Relaxed crystal structures

Cu2GaSn (Fm-3m), relaxed in r2SCAN:
{"group": "Fm-3m", "cell": {"a": 6.37}, "sites": [["Cu", "8c", 0.25, 0.25, 0.25], ["Sn", "4a", 0, 0, 0], ["Ga", "4b", 0.5, 0.5, 0.5]]}

Cu6Ag (Immm), relaxed in r2SCAN:
{"group": "Immm", "cell": {"a": 2.638, "b": 3.479, "c": 18.807}, "sites": [["Cu", "4i", 0, 0, 0.1485], ["Cu", "4i", 0, 0, 0.2835], ["Cu", "4i", 0, 0, 0.4172], ["Ag", "2a", 0, 0, 0]]}

ScCu6Si2 (P4/mmm), relaxed in r2SCAN:
{"group": "P4/mmm", "cell": {"a": 3.836, "c": 8.066}, "sites": [["Sc", "1a", 0, 0, 0], ["Cu", "1b", 0, 0, 0.5], ["Cu", "1d", 0.5, 0.5, 0.5], ["Cu", "4i", 0, 0.5, 0.301], ["Si", "2h", 0.5, 0.5, 0.1417]]}

PrCu4Al (Cmmm), relaxed in r2SCAN:
{"group": "Cmmm", "cell": {"a": 5.208, "b": 8.811, "c": 4.152}, "sites": [["Pr", "2a", 0, 0, 0], ["Cu", "4f", 0.25, 0.25, 0.5], ["Cu", "4i", 0, 0.3334, 0], ["Al", "2c", 0.5, 0, 0.5]]}

Cu2HfGa (P63/mmc), relaxed in PBEsol:
{"group": "P6_3/mmc", "cell": {"a": 4.132, "c": 7.914}, "sites": [["Cu", "4f", "1/3", "2/3", 0.5911], ["Hf", "2c", "1/3", "2/3", 0.25], ["Ga", "2a", 0, 0, 0]]}
